Relaxed structures: Im-3m Na(100) on P4/mmm MnIr(110)

4 cells of Na(100) on 5 of MnIr(110), with [010] along [1-1-2]; the film is strained by +3.1% and −3.8% in the plane and +1.1% along its normal. The learned potential PET-MAD placed the film on the substrate, for up to three pairs of terminations. DFT then relaxed up to 6 Å on each side of the interface, with the rest of the substrate held and the rest of the film rigid, and the same atoms of each slab alone.

The interface (Ir30Mn30Na24), relaxed in r2SCAN+rVV10:
84
Lattice="-7.1964 3.8584 0 -3.5982 -7.7169 0 0 0 35.84" pbc="T T F"
Mn -3.598 -5.788 7.135
Ir -8.995 -3.858 7.135
Ir -5.397 -3.858 7.135
Ir -1.799 -3.858 7.135
Mn -7.196 -1.929 7.135
Mn -3.598 -1.929 7.135
Ir -5.397 0 7.135
Ir -1.799 0 7.135
Mn -7.196 1.929 7.135
Mn -3.598 1.929 7.135
Ir -5.397 -5.788 9.064
Mn -7.196 -3.858 9.064
Mn -3.598 -3.858 9.064
Ir -8.995 -1.929 9.064
Ir -5.397 -1.929 9.064
Ir -1.799 -1.929 9.064
Mn -7.196 0 9.064
Mn -3.598 0 9.064
Mn 0 0 9.064
Ir -5.397 1.929 9.064
Mn -3.598 -5.788 10.993
Ir -8.995 -3.858 10.993
Ir -5.397 -3.858 10.993
Ir -1.799 -3.858 10.993
Mn -7.196 -1.929 10.993
Mn -3.598 -1.929 10.993
Ir -5.397 0 10.993
Ir -1.799 0 10.993
Mn -7.196 1.929 10.993
Mn -3.598 1.929 10.993
Ir -5.398 -5.789 12.918
Mn -7.195 -3.859 12.918
Mn -3.598 -3.858 12.918
Ir -8.996 -1.929 12.918
Ir -5.397 -1.93 12.917
Ir -1.798 -1.927 12.918
Mn -7.199 0.001 12.918
Mn -3.597 0.001 12.919
Mn -0.001 0 12.919
Ir -5.397 1.929 12.915
Mn -7.193 -5.788 14.865
Mn -3.603 -5.788 14.865
Ir -8.994 -3.858 14.855
Ir -5.398 -3.862 14.863
Ir -1.799 -3.854 14.863
Mn -7.197 -1.929 14.851
Mn -3.595 -1.929 14.864
Ir -5.4 0 14.853
Ir -1.799 0 14.869
Mn -7.2 1.93 14.866
Mn -3.596 -7.711 16.728
Mn -3.599 -3.86 16.733
Mn -3.602 -0.006 16.726
Ir -5.39 -5.781 16.796
Mn -7.201 -3.876 16.754
Ir -8.981 -1.932 16.75
Ir -5.412 -1.926 16.75
Ir -1.809 -1.935 16.795
Mn -7.191 0.019 16.752
Ir -5.397 1.929 16.75
Na -7.197 -1.918 19.077
Na -1.803 0.011 19.099
Na -3.192 -5.401 19.248
Na -3.98 -2.303 19.23
Na -9.318 -4.292 19.267
Na -5.046 0.452 19.29
Na -6.213 -4.811 19.578
Na -8.127 1.005 19.567
Na -7.024 -1.826 22.415
Na -1.629 0.103 22.431
Na -3.446 -3.759 22.461
Na -5.24 2.034 22.48
Na -6.136 -4.721 24.65
Na -9.734 -2.791 24.65
Na -4.337 -0.862 24.65
Na -7.935 1.067 24.65
Na -3.435 -3.754 26.735
Na -7.033 -1.825 26.735
Na -1.636 0.105 26.735
Na -5.234 2.034 26.735
Na -6.128 -4.716 28.915
Na -9.726 -2.787 28.915
Na -4.329 -0.858 28.915
Na -7.927 1.071 28.915

The strained slab of Im-3m Na(100) alone (Na24), relaxed in r2SCAN+rVV10:
24
Lattice="-7.1964 3.8584 0 -3.5982 -7.7169 0 0 0 24" pbc="T T F"
Na -3.453 -3.753 6.594
Na -7.052 -1.818 6.592
Na -1.655 0.099 6.592
Na -5.253 2.036 6.593
Na -6.154 -4.716 8.739
Na -9.754 -2.786 8.742
Na -4.355 -0.862 8.745
Na -7.953 1.069 8.749
Na -3.462 -3.754 10.897
Na -7.058 -1.825 10.896
Na -1.659 0.106 10.895
Na -5.252 2.035 10.893
Na -6.159 -4.718 13.049
Na -9.758 -2.789 13.049
Na -4.36 -0.86 13.049
Na -7.959 1.07 13.049
Na -3.458 -3.751 15.133
Na -7.057 -1.822 15.133
Na -1.659 0.107 15.133
Na -5.257 2.037 15.133
Na -6.152 -4.714 17.314
Na -9.75 -2.785 17.314
Na -4.353 -0.855 17.314
Na -7.951 1.074 17.314
